Relaxed point defects in ZnCd4Te5 (I-4)

Each is one defect in a periodic cell, named by the atoms that it adds and removes. Nearby atoms may have rearranged, and its site needn't be the most stable one. Unless it was free, the lattice is the bulk crystal's, which may come from another functional.

One interstitial Zn atom (Cd40Te50Zn11, charge +2), relaxed in r2SCAN+rVV10:
101
Lattice="-10.1538 10.1538 6.4348 5.0769 15.2307 3.2174 -10.1538 0 -12.8695" pbc="T T T"
Te -9.224 1.957 -11.32
Cd -11.197 3.005 -9.604
Cd -9.148 7.148 -9.632
Cd -7.152 11.182 -9.631
Zn -5.075 15.234 -9.6
Te -6.068 3.161 -8.154
Te -14.278 7.03 -8.115
Te -6.022 13.282 -8.122
Te -10.173 5.085 -8.013
Te -10.157 15.228 -8.022
Te -8.213 9.195 -7.939
Te -12.104 11.109 -7.935
Cd -8.109 4.051 -6.421
Cd -12.242 6.096 -6.407
Cd -16.244 8.085 -6.41
Cd -6.109 8.106 -6.42
Zn -10.159 10.139 -6.448
Cd -14.2 12.226 -6.443
Cd -4.044 12.233 -6.417
Cd -8.071 14.216 -6.446
Cd -12.226 16.27 -6.447
Zn -10.147 20.309 -6.396
Te -11.098 8.215 -4.898
Te -9.151 12.073 -4.947
Te -11.123 18.355 -4.896
Te -15.248 10.19 -4.817
Te -5.062 10.156 -4.816
Te -15.236 20.315 -4.802
Te -3.062 4.11 -4.748
Te -7.019 6.034 -4.733
Te -13.318 14.3 -4.746
Te -3.132 14.283 -4.713
Te -17.183 16.204 -4.705
Te -7.031 16.16 -4.689
Cd -11.173 13.157 -3.39
Cd -13.208 9.069 -3.282
Cd -9.088 17.384 -3.251
Cd -9.132 7.134 -3.192
Cd -3.006 9.16 -3.191
Cd -17.327 11.178 -3.203
Cd -7.128 11.162 -3.213
Cd -1.046 13.159 -3.197
Zn -15.244 15.248 -3.215
Zn -5.055 15.241 -3.2
Cd -13.156 19.32 -3.204
Zn -5.216 5.155 -3.079
Te -4.095 7.033 -1.681
Te -5.976 13.258 -1.722
Te -14.301 17.202 -1.719
Te -4.122 17.179 -1.69
Te -0.01 15.208 -1.561
Te -8.178 9.183 -1.509
Te -1.934 11.115 -1.483
Te -12.08 11.169 -1.479
Te -10.166 15.156 -1.541
Te -8.212 19.345 -1.465
Te -12.09 21.279 -1.489
Te -1.973 0.912 -1.449
Cd -6.1 8.059 0.042
Zn -10.11 10.055 0.008
Zn 0.009 10.165 0.026
Cd -14.367 12.191 0.017
Cd -4.017 12.239 0.033
Cd -7.903 14.227 0.023
Cd 2.075 14.184 0.025
Cd -2.093 16.26 0.02
Cd -12.268 16.436 0.013
Cd -6.077 18.243 0.021
Zn -10.146 20.345 0.018
Cd -2.074 6.105 0.063
Zn -11.242 13.271 0.097
Te -0.961 8.229 1.531
Te -9.221 12.118 1.514
Te 0.955 12.101 1.537
Te -0.943 18.352 1.531
Te -5.085 10.165 1.608
Te -11.078 18.415 1.564
Te -5.069 20.31 1.633
Te -9.189 22.278 1.553
Te -3.136 4.126 1.748
Te -7.013 6.023 1.737
Te -3.122 14.286 1.735
Te -7 16.216 1.748
Cd -3.007 9.128 3.238
Cd -1.019 13.156 3.241
Zn -5.047 15.248 3.239
Cd -3.002 19.297 3.241
Cd -7.14 21.321 3.241
Cd -9.106 17.325 3.256
Cd 1.018 17.314 3.275
Cd -7.019 11.133 3.362
Cd -11.164 13.15 3.426
Te -4.122 17.194 4.743
Te -6.038 13.334 4.763
Te -6.028 23.429 4.755
Te -10.137 15.278 4.884
Te -8.229 9.196 4.952
Te -8.202 19.366 4.956
Cd -8.085 14.206 6.494
Cd -6.094 18.243 6.459
Cd -4.042 22.366 6.458

Te in place of one Cd atom (Cd39Te51Zn10, charge +2), relaxed in r2SCAN+rVV10:
100
Lattice="-10.1538 10.1538 6.4348 5.0769 15.2307 3.2174 -10.1538 0 -12.8695" pbc="T T T"
Te -9.261 1.854 -11.276
Cd -7.16 11.184 -9.662
Cd -11.279 3.052 -9.565
Cd -9.217 7.195 -9.589
Te -14.272 7.013 -8.152
Te -6.024 3.141 -8.123
Te -6.028 13.284 -8.134
Te -10.146 5.079 -8.025
Te -12.095 11.104 -7.964
Te -8.209 9.215 -7.935
Cd -8.078 4.047 -6.409
Cd -12.238 6.11 -6.425
Cd -16.246 8.049 -6.436
Cd -6.107 8.079 -6.416
Zn -10.166 10.155 -6.419
Cd -14.136 12.19 -6.377
Cd -4.045 12.209 -6.43
Cd -8.097 14.193 -6.435
Cd -12.203 16.266 -6.439
Te -11.113 8.211 -4.927
Te -9.205 12.095 -4.924
Te -11.1 18.37 -4.933
Te -15.236 10.139 -4.838
Te -5.086 10.154 -4.826
Te -15.224 20.319 -4.812
Te -3.136 4.136 -4.739
Te -7.026 6.031 -4.725
Te -13.271 14.283 -4.737
Te -3.143 14.268 -4.725
Te -7.028 16.164 -4.72
Te -17.112 16.302 -4.659
Zn -5.091 5.069 -3.225
Cd -9.138 7.149 -3.219
Cd -13.151 9.118 -3.218
Cd -3.01 9.144 -3.226
Cd -7.159 11.174 -3.221
Cd -11.172 13.142 -3.21
Cd -1.015 13.158 -3.222
Zn -15.151 15.19 -3.169
Zn -5.074 15.231 -3.206
Cd -9.135 17.311 -3.216
Cd -13.133 19.288 -3.227
Cd -17.214 11.14 -3.146
Te -6.038 3.132 -1.719
Te -4.117 7.019 -1.725
Te -6.033 13.283 -1.72
Te -14.284 17.192 -1.713
Te -4.123 17.171 -1.707
Te -10.164 15.233 -1.627
Te -0.011 15.23 -1.608
Te -1.969 0.939 -1.512
Te -8.207 9.191 -1.522
Te -12.108 11.102 -1.519
Te -1.948 11.114 -1.524
Te -8.213 19.355 -1.519
Te -12.099 21.256 -1.509
Cd -6.111 8.071 -0.008
Zn -10.16 10.133 -0.033
Zn -0.008 10.175 -0.02
Cd -14.193 12.205 0.008
Cd -4.056 12.224 -0.025
Cd -8.087 14.206 -0.043
Cd 2.065 14.189 -0.027
Cd -12.22 16.252 -0.021
Cd -2.077 16.259 -0.008
Cd -6.096 18.258 -0.022
Zn -10.146 20.312 -0.012
Cd -2.152 6.143 0.066
Te -11.11 8.214 1.498
Te -0.953 8.226 1.494
Te -9.204 12.096 1.47
Te 0.954 12.097 1.502
Te -11.124 18.364 1.499
Te -9.208 22.254 1.501
Te -5.068 10.151 1.595
Te -5.084 20.309 1.603
Te -3.154 4.11 1.694
Te -7.025 6.034 1.699
Te -3.139 14.261 1.703
Te -7.03 16.187 1.668
Cd -7.209 11.077 3.14
Cd -11.232 13.036 3.134
Zn -5.052 15.326 3.143
Cd -9.075 17.39 3.141
Zn -5.09 5.085 3.21
Cd -3.011 9.117 3.218
Cd -1.013 13.158 3.211
Cd 0.991 17.293 3.208
Cd -3 19.304 3.192
Cd -7.148 21.351 3.19
Te -5.944 13.247 4.626
Te -10.244 15.248 4.742
Te -4.1 17.183 4.715
Te 0 15.224 4.821
Te -8.207 9.176 4.923
Te -8.217 19.371 4.912
Te -8.087 14.204 6.422
Cd -6.054 18.329 6.35
Cd -4.063 22.372 6.406
Zn -5.111 25.313 9.584

Te in place of one Zn atom (Cd40Te51Zn9, charge +2), relaxed in r2SCAN+rVV10:
100
Lattice="-10.1538 10.1538 6.4348 5.0769 15.2307 3.2174 -10.1538 0 -12.8695" pbc="T T T"
Te -9.075 2.167 -11.187
Cd -9.139 7.16 -9.652
Cd -7.215 11.064 -9.719
Cd -11.266 3.069 -9.548
Te -14.246 7.024 -8.152
Te -6.014 3.176 -8.115
Te -10.14 5.107 -8.012
Te -6.138 13.084 -7.953
Te -8.229 9.184 -7.914
Te -12.095 11.109 -7.939
Cd -8.074 4.063 -6.406
Cd -12.225 6.108 -6.406
Cd -6.096 8.074 -6.426
Zn -10.177 10.15 -6.415
Cd -14.183 12.244 -6.437
Cd -12.246 16.268 -6.428
Zn -10.154 20.313 -6.417
Cd -16.134 8.018 -6.344
Cd -3.937 12.166 -6.313
Cd -8.209 14.261 -6.309
Te -11.109 8.211 -4.909
Te -9.218 12.077 -4.887
Te -11.105 18.367 -4.932
Te -3.151 4.158 -4.758
Te -5.087 10.13 -4.791
Te -15.213 10.172 -4.831
Te -15.225 20.307 -4.823
Te -7.019 6.044 -4.715
Te -13.287 14.285 -4.729
Te -3.129 14.288 -4.693
Te -17.16 16.221 -4.706
Te -7.017 16.197 -4.695
Zn -5.072 5.1 -3.216
Cd -9.13 7.149 -3.211
Cd -13.147 9.123 -3.206
Cd -2.981 9.119 -3.207
Cd -7.148 11.187 -3.193
Cd -1.009 13.13 -3.202
Cd -11.196 13.173 -3.201
Zn -15.209 15.248 -3.214
Zn -5.072 15.247 -3.182
Cd -9.148 17.323 -3.201
Cd -13.149 19.272 -3.228
Cd -17.173 11.139 -3.103
Te -2.163 1.073 -1.691
Te -6.041 3.145 -1.73
Te -4.111 7.023 -1.705
Te -6.02 13.293 -1.706
Te -14.28 17.196 -1.709
Te -4.12 17.19 -1.697
Te -10.158 15.241 -1.615
Te -0.031 15.25 -1.631
Te -8.205 9.196 -1.514
Te -12.104 11.113 -1.516
Te -1.944 11.102 -1.505
Te -8.206 19.355 -1.509
Te -12.091 21.235 -1.501
Cd 2.013 14.103 -0.11
Cd -2.069 6.123 -0.005
Cd -6.094 8.084 -0.02
Zn -0.002 10.136 -0.013
Zn -10.154 10.152 -0.04
Cd -14.187 12.231 0
Cd -4.038 12.239 -0.007
Cd -8.069 14.242 -0.032
Cd -12.219 16.288 -0.022
Cd -2.088 16.251 0.007
Cd -6.104 18.237 0.003
Zn -10.128 20.298 0.019
Te -11.109 8.211 1.472
Te -0.949 8.212 1.511
Te -9.199 12.106 1.464
Te 0.931 12.096 1.507
Te -11.102 18.366 1.513
Te -9.202 22.259 1.508
Te -5.051 10.145 1.588
Te -5.077 20.308 1.601
Te -3.128 4.152 1.712
Te -6.99 6.015 1.674
Te -3.132 14.278 1.706
Te -7.024 16.188 1.702
Cd -7.094 11.294 3.104
Cd -11.122 13.288 3.097
Cd -2.985 9.144 3.215
Cd -1.047 13.149 3.22
Zn -5.071 15.25 3.193
Cd -9.113 17.318 3.203
Cd -3.019 19.272 3.2
Cd -7.157 21.305 3.19
Cd 0.903 17.367 3.308
Te -7.991 9.094 4.743
Te -6.002 13.299 4.717
Te -4.122 17.177 4.722
Te -0.018 15.221 4.828
Te -10.153 15.25 4.827
Te -8.207 19.356 4.921
Cd -4.096 22.262 6.314
Cd -8.008 14.336 6.355
Cd -6.099 18.239 6.413
Te -5.075 25.377 9.647

One Zn vacancy (Cd40Te50Zn9, charge -2), relaxed in r2SCAN+rVV10:
99
Lattice="-10.1538 10.1538 6.4348 5.0769 15.2307 3.2174 -10.1538 0 -12.8695" pbc="T T T"
Te -9.282 1.78 -11.488
Cd -11.068 2.961 -9.733
Cd -9.132 7.138 -9.648
Cd -7.101 11.274 -9.556
Te -5.955 13.45 -8.276
Te -6.036 3.117 -8.141
Te -14.285 7.018 -8.136
Te -10.169 5.065 -8.045
Te -8.216 9.2 -7.958
Te -10.14 15.238 -8.031
Te -12.111 11.114 -7.946
Cd -16.352 8.125 -6.526
Cd -4.173 12.266 -6.518
Cd -7.979 14.14 -6.519
Cd -8.087 4.049 -6.448
Cd -12.231 6.101 -6.441
Cd -6.112 8.089 -6.434
Zn -10.15 10.16 -6.442
Cd -14.248 12.208 -6.432
Cd -12.217 16.248 -6.442
Te -11.116 8.215 -4.92
Te -9.206 12.112 -4.93
Te -11.118 18.369 -4.919
Te -15.267 10.14 -4.817
Te -5.077 10.162 -4.83
Te -3.144 14.27 -4.759
Te -7.03 16.186 -4.76
Te -3.135 4.118 -4.712
Te -7.032 6.03 -4.726
Te -13.3 14.27 -4.733
Te -17.182 16.179 -4.735
Cd -17.414 11.242 -3.293
Zn -5.086 15.229 -3.251
Zn -5.089 5.063 -3.209
Cd -9.133 7.157 -3.21
Cd -13.182 9.141 -3.226
Cd -3.017 9.128 -3.218
Cd -7.157 11.179 -3.228
Cd -11.186 13.15 -3.217
Cd -1.051 13.168 -3.229
Zn -15.247 15.221 -3.211
Cd -9.118 17.291 -3.235
Cd -13.175 19.315 -3.218
Te -4.131 7.018 -1.699
Te -6.044 13.295 -1.706
Te -14.28 17.18 -1.709
Te -4.128 17.167 -1.708
Te -10.159 15.23 -1.603
Te 0.002 15.212 -1.603
Te -8.221 9.21 -1.498
Te -12.104 11.104 -1.499
Te -1.945 11.107 -1.506
Te -8.217 19.347 -1.511
Te -12.115 21.294 -1.512
Te -1.799 0.867 -1.367
Cd -2.074 6.068 0.009
Cd -6.11 8.081 0.02
Zn -10.163 10.158 0.045
Zn 0.009 10.169 0.024
Cd -14.219 12.223 0.016
Cd -4.063 12.223 0.006
Cd -8.103 14.173 0.027
Cd -12.241 16.246 0.009
Cd -2.064 16.256 -0.001
Cd -6.105 18.228 0.006
Zn -10.177 20.319 -0.019
Cd 2.105 14.317 0.085
Te -0.965 8.206 1.511
Te 0.983 12.105 1.519
Te -11.11 18.365 1.51
Te -0.959 18.357 1.527
Te -9.202 22.248 1.515
Te -5.099 10.167 1.622
Te -9.22 12.099 1.564
Te -5.087 20.311 1.617
Te -3.129 4.085 1.707
Te -7.035 6.032 1.72
Te -3.133 14.274 1.713
Te -7.031 16.18 1.712
Cd 1.112 17.249 3.137
Zn -5.063 5.073 3.201
Cd -3.022 9.125 3.218
Cd -0.995 13.166 3.223
Zn -5.093 15.201 3.239
Cd -9.153 17.276 3.243
Cd -3.003 19.284 3.229
Cd -7.151 21.355 3.242
Cd -7.206 11.063 3.308
Cd -11.274 13.046 3.324
Te -6.075 13.275 4.738
Te -4.135 17.169 4.733
Te -10.162 15.199 4.832
Te -6.036 23.441 4.769
Te -8.217 19.346 4.923
Te -8.373 9.276 5.068
Cd -8.142 14.11 6.534
Cd -6.1 18.248 6.461
Cd -3.986 22.484 6.525
Te -5.092 20.337 8.043

One Cd vacancy (Cd39Te50Zn10, charge -2), relaxed in r2SCAN+rVV10:
99
Lattice="-10.1538 10.1538 6.4348 5.0769 15.2307 3.2174 -10.1538 0 -12.8695" pbc="T T T"
Zn -10.11 0.101 -12.798
Te -9.096 2.151 -11.572
Cd -11.063 2.941 -9.783
Cd -8.989 7.08 -9.756
Cd -7.145 11.177 -9.66
Te -6.031 3.117 -8.179
Te -6.027 13.303 -8.164
Te -10.164 5.069 -8.104
Te -14.279 7.023 -8.142
Te -8.229 9.179 -7.981
Te -12.137 11.114 -7.94
Cd -8.092 4.044 -6.495
Cd -12.203 6.083 -6.47
Cd -6.111 8.08 -6.459
Zn -10.166 10.152 -6.464
Cd -14.324 12.283 -6.533
Cd -16.261 8.107 -6.433
Cd -4.06 12.235 -6.445
Cd -8.076 14.209 -6.45
Cd -12.263 16.239 -6.439
Te -11.114 8.206 -4.934
Te -9.205 12.095 -4.934
Te -17.269 15.933 -4.897
Te -11.111 18.36 -4.936
Te -7.034 6.022 -4.75
Te -5.081 10.15 -4.833
Te -15.241 10.188 -4.832
Te -3.132 14.306 -4.762
Te -7.011 16.213 -4.768
Te -3.111 4.11 -4.716
Te -13.313 14.258 -4.736
Cd -17.426 11.237 -3.34
Zn -15.33 15.279 -3.298
Zn -5.076 5.082 -3.239
Cd -9.13 7.151 -3.218
Cd -13.178 9.143 -3.236
Cd -3.004 9.118 -3.22
Cd -7.151 11.185 -3.217
Cd -11.2 13.163 -3.23
Cd -1.045 13.161 -3.23
Zn -5.085 15.235 -3.243
Cd -9.125 17.296 -3.233
Cd -13.172 19.278 -3.229
Te -6.034 3.136 -1.713
Te -4.109 7.009 -1.698
Te -6.04 13.3 -1.705
Te -14.285 17.159 -1.724
Te -4.134 17.182 -1.713
Te -10.146 15.224 -1.61
Te -0.009 15.23 -1.613
Te -1.926 0.968 -1.523
Te -8.205 9.201 -1.502
Te -12.098 11.106 -1.506
Te -1.948 11.105 -1.511
Te -8.206 19.351 -1.52
Te -12.097 21.256 -1.514
Cd -1.957 6.031 -0.114
Cd -6.08 8.09 0.017
Zn 0.005 10.113 0.006
Zn -10.146 10.178 0.03
Cd -14.225 12.239 -0.011
Cd -4.06 12.222 0.013
Cd -8.084 14.205 0.049
Cd 2.073 14.222 0.013
Cd -12.234 16.25 -0.003
Cd -2.09 16.25 0.003
Cd -6.119 18.209 0.021
Zn -10.157 20.283 0.008
Te -11.11 8.206 1.515
Te -0.941 8.167 1.506
Te 0.946 12.096 1.505
Te -11.091 18.338 1.532
Te -9.2 22.25 1.51
Te -5.097 10.172 1.645
Te -9.2 12.1 1.566
Te -5.084 20.307 1.608
Te -3.103 4.133 1.691
Te -7.023 6.028 1.704
Te -3.159 14.281 1.723
Te -7.037 16.195 1.743
Zn -5.05 5.068 3.196
Cd -2.981 9.116 3.193
Cd -1.04 13.15 3.218
Cd 1.05 17.309 3.214
Cd -3.014 19.261 3.228
Cd -7.164 21.308 3.241
Cd -7.086 11.313 3.332
Cd -11.114 13.292 3.325
Zn -5.137 15.125 3.303
Cd -9.212 17.173 3.33
Te -4.154 17.171 4.731
Te -0.01 15.234 4.82
Te -8.214 9.222 4.92
Te -6.252 13.434 4.913
Te -8.206 19.315 4.929
Te -9.909 15.108 5.036
Cd -6.165 18.104 6.531
Cd -4.045 22.388 6.457
Te -5.097 20.279 8.019
